Relaxed point defects in SrMgMo6S8 (P1)

Each is one defect in a periodic cell, named by the atoms that it adds and removes. Nearby atoms may have rearranged, and its site needn't be the most stable one. Unless it was free, the lattice is the bulk crystal's, which may come from another functional.

One S vacancy (Mg4Mo24S31Sr4), relaxed in r2SCAN+rVV10:
63
Lattice="-6.148 -6.3545 6.8232 -5.9499 -6.8221 -6.7626 13.0883 0.2335 13.6339" pbc="T T T"
S -3.713 -5.986 -1.896
Mo -8.479 -10.317 -1.569
Mo -2.446 -3.724 -1.622
Sr -5.485 -7.17 0.075
S -7.554 -10.531 0.927
S -1.522 -3.87 0.859
S 1.887 -5.113 1.765
S -1.77 -7.292 1.88
S 1.03 -1.852 2.521
S -5.027 -8.36 2.729
Mo -8.644 -11.494 2.912
Mo -2.606 -4.889 2.893
Mo -1.389 -2.587 2.991
Mo -7.427 -9.186 3.092
Mg 0.362 -6.544 3.351
Mo -4.184 -10.406 3.933
Mo 1.863 -3.846 3.853
Mo 3.07 -1.529 3.925
Mo -2.947 -8.08 4.006
S -0.553 -4.55 4.315
S -6.608 -11.14 4.383
S 2.921 -5.819 5
S -3.751 -5.682 4.988
S -0.835 -7.985 5.127
Mo 4.094 -3.618 5.214
Mo -1.932 -10.19 5.255
S 2.021 -2.528 5.947
S -4.026 -9.044 6.002
Sr -6.148 -7.104 6.663
Sr 1.049 -7 6.908
S 4.977 -3.816 7.726
S -1.021 -10.438 7.761
Mo -3.101 -9.303 8.479
S 8.456 -5.017 8.526
Mo 2.918 -2.674 8.488
S 1.757 -4.846 8.598
S 4.759 -7.177 8.698
S -1.847 -7.097 8.659
S 7.605 -1.709 9.426
S 1.524 -8.315 9.471
Mo -2.11 -11.388 9.744
Mo 3.926 -4.769 9.721
Mo -0.89 -9.093 9.846
Mo 5.16 -2.477 9.81
Mg 0.212 -6.297 10.123
Mg 7.06 -6.406 10.206
Mo 2.364 -10.317 10.726
Mo 8.422 -3.716 10.655
Mo 3.575 -7.979 10.807
Mo 9.728 -1.426 10.8
S 5.99 -4.439 11.124
S -0.058 -11.098 11.258
S 2.798 -5.557 11.798
S 5.686 -7.854 11.927
S -0.986 -7.752 11.905
S 2.53 -8.982 12.803
S 8.584 -2.395 12.757
Sr 0.916 -6.795 13.687
Mo 3.465 -9.172 15.313
Mo 9.468 -2.566 15.283
S 8.331 -4.743 15.37
S 4.681 -6.973 15.478
Mg 6.676 -6.109 16.744
